Relaxed structures: P63/mmc Sm(0001) on P6/mmm ThIr5(0001)

9 cells of Sm(0001) on 4 of ThIr5(0001), with [2-1-10] along [11-20]; the film is strained by −3.0% and −3.0% in the plane and +2.0% along its normal. The learned potential PET-MAD placed the film on the substrate, for up to three pairs of terminations. DFT then relaxed up to 6 Å on each side of the interface, with the rest of the substrate held and the rest of the film rigid, and the same atoms of each slab alone.

The interface (Ir60Sm36Th12), relaxed in r2SCAN+rVV10:
108
Lattice="10.5621 0 0 -5.281 9.1471 0 0 0 35.84" pbc="T T F"
Ir 2.704 1.905 6.952
Ir 7.985 1.905 6.952
Ir 0.062 2.667 6.952
Ir 5.343 2.667 6.952
Ir 0.064 6.479 6.952
Ir 5.345 6.479 6.952
Ir -2.579 7.24 6.952
Ir 2.702 7.24 6.952
Th -2.633 4.569 7.327
Th 2.648 4.569 7.327
Th -5.274 9.143 7.327
Th 0.007 9.143 7.327
Ir -0.162 4.572 9.064
Ir 5.119 4.572 9.064
Ir -2.803 9.146 9.064
Ir 2.478 9.146 9.064
Ir -1.182 2.098 9.217
Ir 4.1 2.098 9.217
Ir 1.458 2.472 9.218
Ir 6.739 2.472 9.218
Ir -3.822 6.671 9.217
Ir 1.459 6.671 9.217
Ir -1.182 7.046 9.218
Ir 4.099 7.046 9.218
Ir 2.655 1.447 11.287
Ir 7.936 1.447 11.287
Ir 0.015 3.121 11.286
Ir 5.296 3.121 11.286
Ir 0.014 6.02 11.287
Ir 5.295 6.02 11.287
Ir -2.625 7.695 11.286
Ir 2.656 7.695 11.286
Th -2.618 4.563 11.569
Th 2.663 4.563 11.569
Th -5.259 9.136 11.569
Th 0.022 9.136 11.569
Ir 1.366 6.833 13.448
Ir 4.019 2.246 13.526
Ir -1.268 2.255 13.467
Ir 1.372 2.324 13.468
Ir 6.652 2.331 13.48
Ir 5.249 4.576 13.524
Ir -3.917 6.821 13.515
Ir -1.277 6.899 13.475
Ir 4.008 6.895 13.489
Ir -2.651 9.145 13.54
Ir 7.904 0.027 13.577
Ir 0.007 4.564 13.572
Th 5.301 0.013 15.427
Th 2.636 4.554 15.437
Th 5.27 9.057 15.426
Th -2.534 4.662 15.513
Ir 2.563 1.534 15.694
Ir -0.005 2.876 15.735
Ir 5.484 3.141 15.737
Ir 0.04 6.143 15.669
Ir 2.661 7.593 15.66
Ir -2.619 7.658 15.723
Ir 7.958 1.721 15.751
Ir 5.312 5.954 15.758
Ir 7.961 0.03 17.737
Ir 4.024 2.29 17.677
Ir 1.344 6.885 17.746
Ir 0.001 4.574 17.753
Ir -1.301 6.847 17.82
Ir 3.993 6.882 17.79
Ir 2.711 0.021 17.86
Ir 1.391 2.335 17.896
Ir -3.918 6.839 17.872
Ir -1.296 2.337 18.002
Ir 6.64 2.311 17.993
Ir 5.295 4.576 18.046
Sm 0.051 0.005 19.064
Sm 0.137 8.933 19.138
Sm 2.467 4.809 19.155
Sm -2.557 4.629 19.384
Sm 4.352 2.515 20.38
Sm 7.915 1.126 20.497
Sm 4.953 6.214 20.5
Sm -2.549 8.063 20.534
Sm 0.408 2.91 20.577
Sm 0.733 6.586 22.456
Sm 0.709 0.465 23.142
Sm 2.533 3.679 23.247
Sm 4.384 0.433 23.25
Sm 6.063 3.582 23.287
Sm -1.101 3.57 23.387
Sm -2.807 6.522 23.382
Sm 7.805 0.526 23.545
Sm 4.248 6.667 23.529
Sm 0.724 2.509 26.258
Sm 4.245 2.509 26.258
Sm 7.766 2.509 26.258
Sm -1.036 5.558 26.258
Sm 2.485 5.558 26.258
Sm 6.005 5.558 26.258
Sm -2.796 8.607 26.258
Sm 0.724 8.607 26.258
Sm 4.245 8.607 26.258
Sm 2.482 1.483 29.107
Sm 6.003 1.483 29.107
Sm 9.523 1.483 29.107
Sm 0.721 4.532 29.107
Sm 4.242 4.532 29.107
Sm 7.763 4.532 29.107
Sm -1.039 7.581 29.107
Sm 2.482 7.581 29.107
Sm 6.003 7.581 29.107

The strained slab of P63/mmc Sm(0001) alone (Sm36), relaxed in r2SCAN+rVV10:
36
Lattice="10.5621 0 0 -5.281 9.1471 0 0 0 22.4" pbc="T T F"
Sm 0.512 2.354 6.816
Sm 4.032 2.355 6.82
Sm 7.553 2.353 6.821
Sm -1.248 5.402 6.82
Sm 2.274 5.402 6.82
Sm 5.794 5.403 6.814
Sm -3.008 8.451 6.82
Sm 0.513 8.452 6.814
Sm 4.033 8.452 6.817
Sm 0.471 0.349 9.637
Sm 3.993 0.348 9.636
Sm 7.512 0.346 9.637
Sm -1.29 3.396 9.638
Sm 2.229 3.396 9.638
Sm 5.751 3.399 9.638
Sm -3.05 6.446 9.639
Sm 0.47 6.447 9.636
Sm 3.992 6.446 9.637
Sm 0.476 2.381 12.668
Sm 3.997 2.381 12.668
Sm 7.517 2.381 12.668
Sm -1.285 5.43 12.668
Sm 2.236 5.43 12.668
Sm 5.757 5.43 12.668
Sm -3.045 8.479 12.668
Sm 0.476 8.479 12.668
Sm 3.997 8.479 12.668
Sm 2.233 1.355 15.516
Sm 5.754 1.355 15.516
Sm 9.275 1.355 15.516
Sm 0.473 4.404 15.516
Sm 3.994 4.404 15.516
Sm 7.514 4.404 15.516
Sm -1.287 7.453 15.516
Sm 2.233 7.453 15.516
Sm 5.754 7.453 15.516

The interface (Ir60Sm36Th12), relaxed in r2SCAN+rVV10:
108
Lattice="10.5621 0 0 -5.281 9.1471 0 0 0 35.84" pbc="T T F"
Ir 2.689 0.003 6.956
Ir 7.97 0.003 6.956
Ir 1.291 2.237 6.956
Ir 6.572 2.237 6.956
Ir -1.342 2.328 6.957
Ir 3.94 2.328 6.957
Ir 0.048 4.576 6.956
Ir 5.329 4.576 6.956
Ir -1.35 6.811 6.956
Ir 3.932 6.811 6.956
Ir -3.982 6.902 6.957
Ir 1.299 6.902 6.957
Ir 2.642 1.521 9.047
Ir 7.923 1.521 9.047
Ir -0.001 3.05 9.047
Ir 5.28 3.05 9.047
Ir 0.001 6.094 9.047
Ir 5.282 6.094 9.047
Ir -2.641 7.623 9.047
Ir 2.64 7.623 9.047
Th -2.635 4.567 9.066
Th 2.646 4.567 9.066
Th -5.275 9.141 9.066
Th 0.006 9.141 9.066
Ir 2.875 0.003 11.206
Ir 8.156 0.003 11.206
Ir 1.202 2.084 11.201
Ir 6.483 2.084 11.201
Ir -1.438 2.495 11.204
Ir 3.843 2.495 11.204
Ir 0.235 4.576 11.206
Ir 5.516 4.576 11.206
Ir -1.439 6.657 11.201
Ir 3.842 6.657 11.201
Ir -4.078 7.069 11.204
Ir 1.203 7.069 11.204
Th 5.239 0.077 13.144
Th 7.941 4.532 13.219
Th 2.625 4.642 13.198
Th -5.202 9.07 13.212
Ir 8.05 1.445 13.442
Ir 2.535 1.635 13.397
Ir -0.035 2.894 13.412
Ir 5.246 3.069 13.393
Ir 5.308 6.05 13.376
Ir -0.03 6.196 13.39
Ir -2.545 7.512 13.38
Ir 2.587 7.817 13.416
Ir 0.167 4.554 15.422
Ir -2.554 9.106 15.414
Ir 6.524 2.261 15.501
Ir 3.827 2.408 15.541
Ir 5.284 4.584 15.543
Ir -3.914 6.805 15.498
Ir 4.014 6.944 15.45
Ir 1.306 6.964 15.538
Ir 9.147 2.424 15.647
Ir -1.326 6.731 15.615
Ir 8.014 0.051 15.671
Ir 1.233 2.143 15.661
Th 5.139 0.074 16.948
Th 7.709 4.547 17.139
Th 2.793 4.98 17.082
Th -4.931 8.966 17.161
Ir -0.054 3.21 17.791
Ir 0.02 5.785 17.84
Ir 5.166 2.706 17.919
Ir 5.355 6.189 18.043
Ir 2.018 7.982 18.031
Ir 8.695 1.21 18.052
Ir 2.47 2.472 18.09
Ir -2.21 7.653 18.151
Sm 3.34 0.939 20.015
Sm 6.854 1.403 19.962
Sm 5.056 4.25 20.121
Sm -0.015 7.358 20.11
Sm 3.651 7.513 20.061
Sm -1.63 4.34 20.157
Sm 1.608 4.324 20.23
Sm -0.049 1.446 20.261
Sm -3.695 7.139 20.322
Sm 7.002 5.226 23.243
Sm 3.478 5.355 23.238
Sm 5.205 2.222 23.295
Sm 1.758 2.267 23.307
Sm 8.731 2.263 23.257
Sm -0.044 5.306 23.262
Sm -1.796 8.355 23.309
Sm 1.731 8.371 23.256
Sm 5.274 8.398 23.287
Sm -0.003 1.218 26.221
Sm 3.518 1.218 26.221
Sm 7.039 1.218 26.221
Sm -1.763 4.267 26.221
Sm 1.758 4.267 26.221
Sm 5.279 4.267 26.221
Sm -3.523 7.316 26.221
Sm -0.002 7.316 26.221
Sm 3.518 7.316 26.221
Sm 1.755 0.192 29.07
Sm 5.276 0.192 29.07
Sm 8.796 0.192 29.07
Sm -0.005 3.241 29.07
Sm 3.515 3.241 29.07
Sm 7.036 3.241 29.07
Sm -1.766 6.29 29.07
Sm 1.755 6.29 29.07
Sm 5.276 6.29 29.07
